Relaxed structures from a DFT study of these cases:
- HfCl4 adsorbed on a full inhibitor layer of butylphosphonic acid (bound by BuPO3H2 + OH* → PC4H10O3* + H2O; 3.4 per nm²), less one molecule per cell, on amorphous SiO2 with 4.1 OH per nm²
- the reaction [C4H9O3P]H* + HfCl4 → [C4H9O3P]HfCl3* + HCl at a full inhibitor layer of butylphosphonic acid (bound by BuPO3H2 + OH* → PC4H10O3* + H2O; 3.4 per nm²), less one molecule per cell, on amorphous SiO2 with 4.1 OH per nm²
- the reaction O-H* + HfCl4 → O-HfCl3* + HCl at a full inhibitor layer of butylphosphonic acid (bound by BuPO3H2 + OH* → PC4H10O3* + H2O; 3.4 per nm²) on amorphous SiO2 with 4.1 OH per nm²
- the reaction O-H* + HfCl4 → O-HfCl3* + HCl at a full inhibitor layer of butylphosphonic acid (bound by BuPO3H2 + OH* → PC4H10O3* + H2O; 3.4 per nm²), less one molecule per cell, on amorphous SiO2 with 4.1 OH per nm²
- the reaction [C4H9O3P]H* + HfCl4 → [C4H9O3P]HfCl3* + HCl at a full inhibitor layer of butylphosphonic acid (bound by BuPO3H2 + OH* → PC4H10O3* + H2O; 3.4 per nm²) on amorphous SiO2 with 4.1 OH per nm²
- HfCl4 adsorbed on a full inhibitor layer of butylphosphonic acid (bound by BuPO3H2 + OH* → PC4H10O3* + H2O; 3.4 per nm²) on amorphous SiO2 with 4.1 OH per nm²

They can include metastable forms and reference structures, such as a clean host or a free molecule. Learned potentials proposed many of the starting structures, and made any amorphous part.

A slab (C16Cl4H48HfO68P4Si29), relaxed in r2SCAN+rVV10 with the first 34 atoms held:
170
Lattice="12.0481 0 0 -0.1842 12.0409 0 0 0 30" pbc="T T F"
H 6.495 8.504 6
H 1.397 2.37 6.221
H 5.891 4.253 6.189
H 11.44 11.547 6.236
O 0.269 11.591 6.618
O 0.771 2.226 6.933
O 8.161 3.645 7.092
H 10.633 4.226 7.212
Si 6.606 3.958 7.436
Si 6.571 8.685 7.449
Si 0.771 0.764 7.654
O 7.192 10.182 7.744
H 2.94 4.14 7.884
Si 9.444 3.98 8.027
O 5.941 2.668 8.148
O 7.549 7.546 8.092
O 5.076 8.57 8.086
O 2.237 0.405 8.21
O 6.488 5.182 8.481
O 9.145 0.083 8.704
O 11.695 0.874 8.784
O 9.067 5.368 8.81
O 3.884 10.753 8.875
O 9.703 2.679 8.951
Si 7.654 6.183 8.968
Si 7.948 10.878 9.001
Si 3.326 0.06 9.346
Si 10.2 1.178 9.301
Si 4.285 9.267 9.312
O 8.806 9.659 9.647
O 2.968 8.441 9.835
O 6.863 11.426 10.101
O 5.329 9.28 10.562
O 2.308 11.819 10.685
Si 3.004 4.32 9.328
O 3.031 5.911 9.482
O 4.473 1.163 9.664
Si 5.349 2.523 9.66
O 4.361 3.744 9.984
O 1.779 3.652 10.147
O 7.297 6.48 10.51
Si 2.858 7.036 10.598
O 6.507 2.672 10.804
O 10.299 1.079 10.902
Si 9.241 9.462 11.188
O 1.412 6.82 11.301
O 10.754 9.952 11.364
O 11.702 3.281 11.492
O 4.128 7.061 11.617
Si 1.266 3.351 11.656
O 9.009 7.968 11.743
Si 7.125 11.437 11.738
O 9.026 3.161 11.756
Si 10.444 2.363 11.892
Si 4.971 8.43 11.94
Si 7.582 2.458 11.989
Si 7.661 7.084 11.955
Si 1.989 0.342 12.105
O 7.827 0.873 12.094
O 8.311 10.419 12.075
O 1.959 1.971 12.183
O 0.286 11.894 12.238
O 6.411 7.969 12.533
Si 11.484 10.603 12.642
O 1.609 4.601 12.658
Si 1.116 6.15 12.752
O 3.959 9.287 12.872
O 6.022 11.057 12.868
O 7.986 5.893 12.985
O 0.402 9.406 13.125
O 2.688 11.66 13.248
O 11.617 6.226 13.277
O 10.771 1.815 13.363
O 7.14 2.849 13.521
O 10.413 11.175 13.74
O 1.87 7.174 13.782
Si 3.325 10.337 13.944
H 5.743 4.096 14.069
O 5.203 4.861 14.336
Si 1.123 8.544 14.288
Si 10.38 0.629 14.372
Si 8.443 5.74 14.528
Si 5.959 11.25 14.525
O 6.235 0.809 14.739
O 9.126 4.301 14.747
H 4.27 7.198 14.749
O 8.847 0.94 14.77
Si 7.479 1.814 14.765
Si 11.166 6.671 14.787
O 9.567 6.89 14.872
O 2.237 9.546 14.872
O 4.465 10.816 14.942
O -0.103 8.039 15.232
H 9.474 9.726 15.439
O 7.143 6.009 15.47
O 6.965 10.47 15.497
O 11.4 0.658 15.62
H 9.468 4.125 15.661
P 5.639 5.551 15.697
O 11.676 5.513 15.805
C 4.621 7.018 15.769
H 5.269 7.85 16.056
O 7.447 2.628 16.185
O 0.939 2.396 16.524
H 2.824 6.031 16.504
H 2.802 7.789 16.545
C 3.43 6.914 16.738
Cl 9.728 10.046 16.663
P 0.048 1.263 16.905
O 5.521 4.691 16.895
H 1.493 11.639 16.937
O 10.184 4.054 17.191
H 5.264 3.277 17.319
H 0.844 3.593 17.339
P 11.317 5.045 17.281
O 7.124 0.483 17.45
P 6.901 1.97 17.525
Hf 7.05 10.44 17.538
O 5.393 2.299 17.6
H 10.154 7.058 17.632
H -0.02 11.077 17.641
C 0.692 11.905 17.637
H 10.586 2.586 17.672
Cl 7.292 8.069 17.845
O 10.938 1.663 17.878
O 0.576 4.462 17.858
C 10.906 6.505 18.208
C 3.8 6.927 18.22
Cl 4.803 10.432 18.22
H 3.246 1.033 18.333
H 11.806 7.128 18.253
H 4.533 7.716 18.395
H 4.283 5.986 18.489
H 7.913 3.777 18.621
H 2.094 8.108 18.845
H 2.058 2.161 18.947
H 8.769 2.255 18.9
C 7.781 2.72 18.869
C 1.445 0.093 19.042
H 1.855 6.356 18.991
C 2.509 1.181 19.127
C 2.582 7.162 19.102
H 1.701 11.184 19.364
H 9.405 5.683 19.504
Cl 8.408 10.885 19.485
C 10.356 6.215 19.606
H 0.625 0.307 19.734
H 9.552 8.199 19.782
C 7.058 2.547 20.208
H 6.087 3.046 20.159
H 11.035 5.552 20.152
H 2.864 7.215 20.156
H 6.862 1.485 20.393
C 10.139 7.504 20.39
C 3.208 1.181 20.479
H 3.943 1.985 20.54
H 3.733 0.237 20.645
H 11.109 7.984 20.564
H 8.114 4.171 21.132
H 2.494 1.317 21.295
H 8.832 2.596 21.419
C 7.875 3.126 21.356
H 8.428 6.854 21.541
C 9.426 7.265 21.712
H 9.976 6.56 22.34
H 9.309 8.194 22.27
H 6.19 3.577 22.64
C 7.14 3.04 22.685
H 6.923 2.003 22.949
H 7.73 3.474 23.494

A slab (C16Cl3H47HfO68P4Si29), relaxed in r2SCAN+rVV10 with the first 34 atoms held:
168
Lattice="12.0481 0 0 -0.1842 12.0409 0 0 0 30" pbc="T T F"
H 6.495 8.504 6
H 1.397 2.37 6.221
H 5.891 4.253 6.189
H 11.44 11.547 6.236
O 0.269 11.591 6.618
O 0.771 2.226 6.933
O 8.161 3.645 7.092
H 10.633 4.226 7.212
Si 6.606 3.958 7.436
Si 6.571 8.685 7.449
Si 0.771 0.764 7.654
O 7.192 10.182 7.744
H 2.94 4.14 7.884
Si 9.444 3.98 8.027
O 5.941 2.668 8.148
O 7.549 7.546 8.092
O 5.076 8.57 8.086
O 2.237 0.405 8.21
O 6.488 5.182 8.481
O 9.145 0.083 8.704
O 11.695 0.874 8.784
O 9.067 5.368 8.81
O 3.884 10.753 8.875
O 9.703 2.679 8.951
Si 7.654 6.183 8.968
Si 7.948 10.878 9.001
Si 3.326 0.06 9.346
Si 10.2 1.178 9.301
Si 4.285 9.267 9.312
O 8.806 9.659 9.647
O 2.968 8.441 9.835
O 6.863 11.426 10.101
O 5.329 9.28 10.562
O 2.308 11.819 10.685
Si 2.995 4.313 9.329
O 3.024 5.906 9.464
O 4.475 1.163 9.665
Si 5.347 2.526 9.657
O 4.355 3.743 9.987
O 1.775 3.645 10.158
O 7.306 6.471 10.513
Si 2.864 7.03 10.583
O 6.515 2.695 10.786
O 10.298 1.071 10.905
Si 9.226 9.47 11.199
O 1.419 6.818 11.284
O 10.731 9.974 11.394
O 11.712 3.245 11.528
O 4.141 7.047 11.589
Si 1.274 3.335 11.671
O 9.011 7.97 11.746
Si 7.113 11.454 11.725
O 9.041 3.156 11.766
Si 10.447 2.336 11.92
Si 4.985 8.407 11.932
Si 7.585 2.473 11.974
Si 7.681 7.064 11.962
Si 1.992 0.327 12.114
O 7.818 0.888 12.073
O 8.273 10.415 12.082
O 1.983 1.959 12.194
O 0.284 11.896 12.259
O 6.423 7.947 12.532
O 1.602 4.601 12.658
Si 1.105 6.151 12.728
Si 11.466 10.615 12.676
O 5.961 11.115 12.817
O 3.979 9.251 12.887
O 8.036 5.858 12.97
O 0.4 9.422 13.144
O 11.591 6.266 13.203
O 2.69 11.618 13.246
O 10.748 1.783 13.399
O 7.098 2.891 13.485
H 5.515 4.381 13.495
O 5.24 5.263 13.79
O 1.852 7.162 13.778
O 10.407 11.177 13.783
Si 3.325 10.297 13.947
Si 1.103 8.53 14.292
Si 10.278 0.613 14.398
Si 8.476 5.601 14.505
Si 5.911 11.321 14.459
O 6.119 0.877 14.7
O 8.719 0.926 14.685
Si 7.392 1.855 14.734
O 9.196 4.169 14.696
Si 11.168 6.643 14.741
H 4.327 7.395 14.799
O 9.571 6.747 14.915
O 2.246 9.502 14.886
O 4.471 10.786 14.948
O 11.918 8.016 15.224
P 5.559 5.481 15.329
O 7.127 5.72 15.424
O 7.013 10.578 15.363
H 9.624 4.019 15.572
O 11.808 5.452 15.646
C 4.767 7.034 15.732
O 11.077 0.669 15.795
H 5.551 7.736 16.03
O 5.109 4.325 16.135
O 1.058 2.121 16.204
O 7.42 2.596 16.193
H 2.931 6.2 16.532
H 1.388 11.34 16.596
P 0.134 1.128 16.827
C 3.692 6.932 16.824
H 3.201 7.911 16.87
H 1.121 3.389 16.951
O 10.479 3.961 17.145
P 11.648 4.911 17.123
H 5.309 3.349 17.177
Hf 7.201 10.481 17.323
Cl 7.919 8.197 17.375
C 0.71 11.659 17.394
O 6.846 0.466 17.456
O 0.962 4.275 17.478
H -0.088 10.914 17.47
P 6.925 1.973 17.564
H 10.967 2.572 17.816
H 10.587 6.905 17.775
H 3.522 0.436 17.923
O 5.554 2.606 17.856
O 11.391 1.693 18.055
H 0.275 6.95 18.092
H 4.622 5.569 18.211
C 11.428 6.326 18.179
C 4.233 6.591 18.21
H 2.461 1.73 18.436
H 5.072 7.254 18.439
Cl 9.207 11.128 18.43
H 9.033 1.916 18.537
Cl 5.19 10.017 18.459
C 2.813 0.729 18.705
H 8.295 3.515 18.686
C 1.462 11.789 18.725
C 8.109 2.442 18.792
H 1.838 10.795 18.989
H 2.329 6.044 19.084
C 3.158 6.728 19.28
H 2.765 7.749 19.308
H 0.934 0.032 19.506
C 11.15 5.952 19.636
H 10.258 5.318 19.678
H 4.356 1.489 20.021
H -0.069 5.355 20.03
C 3.521 0.787 20.051
H 10.134 7.791 20.078
C 7.675 2.075 20.213
H 7.415 1.012 20.257
H 3.551 6.498 20.271
H 3.73 11.848 20.33
H 6.774 2.634 20.484
C 10.941 7.186 20.504
H 11.844 7.806 20.469
H 2.836 1.111 20.839
H 9.68 1.792 20.919
H 9.068 3.42 21.148
C 8.792 2.361 21.213
C 10.618 6.823 21.946
H 9.703 6.227 22.002
H 11.424 6.237 22.394
C 8.395 2.014 22.64
H 10.471 7.713 22.559
H 8.139 0.956 22.728
H 7.524 2.593 22.958
H 9.207 2.221 23.339

A slab (C16H48O68P4Si29), relaxed in r2SCAN+rVV10 with the first 34 atoms held:
165
Lattice="12.0481 0 0 -0.1842 12.0409 0 0 0 30" pbc="T T F"
H 6.495 8.504 6
H 1.397 2.37 6.221
H 5.891 4.253 6.189
H 11.44 11.547 6.236
O 0.269 11.591 6.618
O 0.771 2.226 6.933
O 8.161 3.645 7.092
H 10.633 4.226 7.212
Si 6.606 3.958 7.436
Si 6.571 8.685 7.449
Si 0.771 0.764 7.654
O 7.192 10.182 7.744
H 2.94 4.14 7.884
Si 9.444 3.98 8.027
O 5.941 2.668 8.148
O 7.549 7.546 8.092
O 5.076 8.57 8.086
O 2.237 0.405 8.21
O 6.488 5.182 8.481
O 9.145 0.083 8.704
O 11.695 0.874 8.784
O 9.067 5.368 8.81
O 3.884 10.753 8.875
O 9.703 2.679 8.951
Si 7.654 6.183 8.968
Si 7.948 10.878 9.001
Si 3.326 0.06 9.346
Si 10.2 1.178 9.301
Si 4.285 9.267 9.312
O 8.806 9.659 9.647
O 2.968 8.441 9.835
O 6.863 11.426 10.101
O 5.329 9.28 10.562
O 2.308 11.819 10.685
Si 2.999 4.301 9.33
O 2.988 5.895 9.476
O 4.468 1.166 9.66
Si 5.354 2.522 9.662
O 4.369 3.75 9.984
O 1.788 3.602 10.152
O 7.32 6.464 10.516
Si 2.855 7.028 10.588
O 6.521 2.64 10.791
O 10.328 1.108 10.904
Si 9.185 9.487 11.224
O 1.421 6.816 11.322
O 11.718 3.283 11.547
O 10.649 10.06 11.523
O 4.148 7.025 11.582
Si 1.287 3.316 11.669
O 9.02 7.975 11.747
Si 7.083 11.498 11.701
O 9.015 3.178 11.801
Si 10.436 2.377 11.921
Si 4.986 8.391 11.922
O 7.921 0.872 12.048
Si 7.573 2.448 12.007
Si 7.681 7.073 11.96
Si 2.011 0.299 12.133
O 8.156 10.368 12.115
O 1.973 1.933 12.206
O 0.313 11.857 12.34
O 6.438 7.979 12.499
O 1.681 4.576 12.65
O 5.824 11.311 12.698
Si 1.157 6.116 12.765
Si 11.431 10.643 12.808
O 3.969 9.237 12.852
O 7.99 5.908 13.016
O 11.68 6.141 13.338
O 0.296 9.392 13.277
O 2.74 11.595 13.253
O 10.747 1.828 13.397
O 6.999 2.77 13.494
O 1.912 7.156 13.79
Si 3.357 10.258 13.947
O 10.431 11.273 13.951
H 7.906 10.216 14.241
Si 1.119 8.492 14.344
Si 5.937 11.263 14.346
Si 10.258 0.753 14.479
Si 8.449 5.684 14.552
O 8.695 1.002 14.736
H 3.063 2.982 14.743
O 9.041 4.202 14.735
Si 7.327 1.866 14.816
O 7.149 10.315 14.828
O 6.187 0.722 14.913
H 1.522 1.037 14.889
Si 11.229 6.54 14.866
H 4.133 6.631 14.86
O 9.636 6.767 14.917
O 5.012 7.032 14.895
O 2.271 9.484 14.893
O 4.551 10.686 14.934
H 3.974 1.539 15.187
O -0.027 7.902 15.331
C 3.202 2.23 15.522
O 7.198 5.99 15.529
H 9.361 4.08 15.681
C 1.897 1.507 15.806
O 11.037 1.094 15.854
O 11.739 5.364 15.869
H 1.147 2.244 16.095
O 7.195 2.702 16.201
P 5.846 6.505 16.159
H 0.427 10.936 16.238
H 6.889 8.615 16.333
H 3.573 2.745 16.41
H 2.672 11.811 16.656
C 2.021 0.439 16.895
O 5.117 5.495 16.936
H 4.393 8.865 16.906
C 6.349 7.976 17.037
C 0.587 11.599 17.094
O 9.857 4.29 17.174
P 11.343 0.539 17.311
P 11.218 4.879 17.308
H 6.017 10.688 17.363
H 5.424 0.719 17.512
H 1.059 7.132 17.563
P 7.063 2.106 17.679
C 5.175 8.736 17.66
O 9.987 11.615 17.664
H 9.309 0.08 17.81
H 2.265 0.925 17.844
O 5.558 1.619 17.836
O 0.274 3.94 17.824
H 7.064 7.647 17.798
O 8.023 1.002 17.918
H 10.564 7.075 17.872
H 11.999 2.96 18.014
H 0.7 10.965 17.975
C 5.582 10.112 18.189
O 11.537 1.654 18.269
H 6.357 4.212 18.265
C 11.247 6.348 18.329
H 8.096 4.009 18.499
C 0.586 6.958 18.534
H 4.743 8.139 18.468
H 2.31 9.157 18.454
H 4.676 10.638 18.512
C 7.121 3.553 18.691
H 11.873 8.95 18.786
H 7.532 9.632 19.022
H 1.223 6.245 19.063
H 10.8 6.064 19.288
C 0.519 8.275 19.3
C 6.582 10.068 19.337
C 1.885 8.932 19.436
H 5.623 5.76 19.574
H 6.799 11.072 19.702
H 2.587 8.273 19.952
H 1.829 9.866 20
C 6.899 3.306 20.182
H 6.195 9.474 20.168
H 5.956 2.771 20.337
H 0.089 8.095 20.291
H 7.695 2.664 20.569
C 5.662 5.494 20.632
H 7.793 5.173 20.763
H 4.733 4.967 20.865
C 6.868 4.621 20.962
H 5.676 6.42 21.21
H 6.871 4.395 22.033

A slab (C16Cl3H47HfO68P4Si29), relaxed in r2SCAN+rVV10 with the first 34 atoms held:
168
Lattice="12.0481 0 0 -0.1842 12.0409 0 0 0 30" pbc="T T F"
H 6.495 8.504 6
H 1.397 2.37 6.221
H 5.891 4.253 6.189
H 11.44 11.547 6.236
O 0.269 11.591 6.618
O 0.771 2.226 6.933
O 8.161 3.645 7.092
H 10.633 4.226 7.212
Si 6.606 3.958 7.436
Si 6.571 8.685 7.449
Si 0.771 0.764 7.654
O 7.192 10.182 7.744
H 2.94 4.14 7.884
Si 9.444 3.98 8.027
O 5.941 2.668 8.148
O 7.549 7.546 8.092
O 5.076 8.57 8.086
O 2.237 0.405 8.21
O 6.488 5.182 8.481
O 9.145 0.083 8.704
O 11.695 0.874 8.784
O 9.067 5.368 8.81
O 3.884 10.753 8.875
O 9.703 2.679 8.951
Si 7.654 6.183 8.968
Si 7.948 10.878 9.001
Si 3.326 0.06 9.346
Si 10.2 1.178 9.301
Si 4.285 9.267 9.312
O 8.806 9.659 9.647
O 2.968 8.441 9.835
O 6.863 11.426 10.101
O 5.329 9.28 10.562
O 2.308 11.819 10.685
Si 3.004 4.299 9.336
O 2.989 5.893 9.494
O 4.47 1.165 9.66
Si 5.36 2.517 9.665
O 4.377 3.748 9.986
O 1.796 3.594 10.158
O 7.306 6.472 10.507
Si 2.855 7.032 10.601
O 6.529 2.622 10.799
O 10.344 1.109 10.903
Si 9.201 9.475 11.212
O 1.425 6.817 11.346
O 10.68 10.029 11.471
O 11.727 3.285 11.567
O 4.147 7.038 11.597
Si 1.297 3.315 11.677
O 9.033 7.963 11.728
Si 7.105 11.487 11.705
O 9.027 3.169 11.816
Si 10.45 2.367 11.93
Si 7.682 7.082 11.945
Si 4.991 8.403 11.929
O 7.959 0.858 12.045
Si 7.589 2.429 12.011
Si 2.016 0.296 12.136
O 8.177 10.355 12.107
O 1.97 1.927 12.215
O 0.326 11.832 12.353
O 6.451 8 12.489
O 1.706 4.572 12.654
O 5.867 11.321 12.734
Si 1.178 6.109 12.791
Si 11.441 10.6 12.772
O 3.983 9.268 12.851
O 7.987 5.909 12.987
O 0.301 9.352 13.257
O 2.757 11.616 13.259
O 10.76 1.797 13.401
O 11.713 6.115 13.391
O 7.018 2.724 13.505
O 1.943 7.155 13.805
O 10.383 11.211 13.869
Si 3.369 10.277 13.955
Si 1.135 8.489 14.348
H 7.913 10.137 14.32
Si 5.964 11.245 14.383
Si 10.288 0.681 14.451
Si 8.426 5.764 14.538
H 4.079 6.771 14.687
O 8.755 1.008 14.799
Si 7.375 1.856 14.837
H 3.149 3.185 14.779
O 8.971 4.274 14.764
O 4.957 7.162 14.801
Si 11.223 6.557 14.896
O 9.636 6.828 14.873
O 2.27 9.505 14.884
O 7.138 10.26 14.877
O 6.251 0.695 14.996
H 1.788 1.091 15
O 4.554 10.71 14.95
O -0.002 7.905 15.346
H 4.131 1.869 15.419
O 7.18 6.212 15.467
C 3.278 2.516 15.634
H 9.277 4.139 15.715
O 11.196 0.862 15.776
C 2.025 1.694 15.884
H 1.177 2.369 16.027
O 11.642 5.4 15.957
P 5.73 6.487 16.033
O 7.231 2.742 16.193
H 3.534 3.136 16.494
O 5.03 5.298 16.537
H 0.899 11.018 16.467
H 6.626 8.567 16.71
H 3.107 0.219 17.024
H 4.186 8.882 16.974
C 2.164 0.772 17.095
H 5.689 0.806 17.177
O 9.748 4.258 17.192
C 6.025 7.799 17.206
P 11.453 0.42 17.265
C 0.86 11.771 17.261
P 11.065 4.925 17.378
P 7.148 2.31 17.713
H 0.858 7.173 17.748
C 4.744 8.403 17.785
O 10.177 11.529 17.767
O 5.82 1.472 17.866
O 0.15 4.028 17.94
H 10.331 7.103 17.884
H 2.227 1.375 18.006
O 8.368 1.499 18.046
H 6.241 4.402 18.047
H 6.645 7.358 17.995
H 11.906 3.072 18.079
O 11.357 1.637 18.184
H 4.107 7.606 18.185
H 0.96 11.245 18.215
C 10.995 6.391 18.39
H 5.788 10.14 18.531
C 6.889 3.767 18.662
H 7.873 4.238 18.74
C 0.309 7.021 18.684
H 2.07 9.152 18.726
H 11.611 9.039 18.817
C 5.039 9.422 18.887
H 4.132 9.999 19.09
H 10.49 6.097 19.317
H 0.904 6.324 19.282
C 0.181 8.355 19.411
Hf 9.746 0.72 19.47
C 1.544 8.978 19.669
H 5.252 3.137 19.922
C 6.262 3.537 20.042
H 6.476 8.269 20.056
H 5.678 5.595 20.2
C 5.519 8.781 20.182
H 1.456 9.929 20.196
H 2.171 8.318 20.273
H 11.697 8.213 20.356
Cl 7.774 11.507 20.357
H 4.792 8.048 20.541
H 6.836 2.801 20.612
Cl 9.715 2.789 20.627
C 6.212 4.855 20.807
Cl 11.26 11.725 20.779
H 7.234 5.231 20.929
H 5.659 9.528 20.962
H 4.515 4.368 22.067
C 5.544 4.72 22.167
H 5.523 5.675 22.693
H 6.08 4.005 22.795
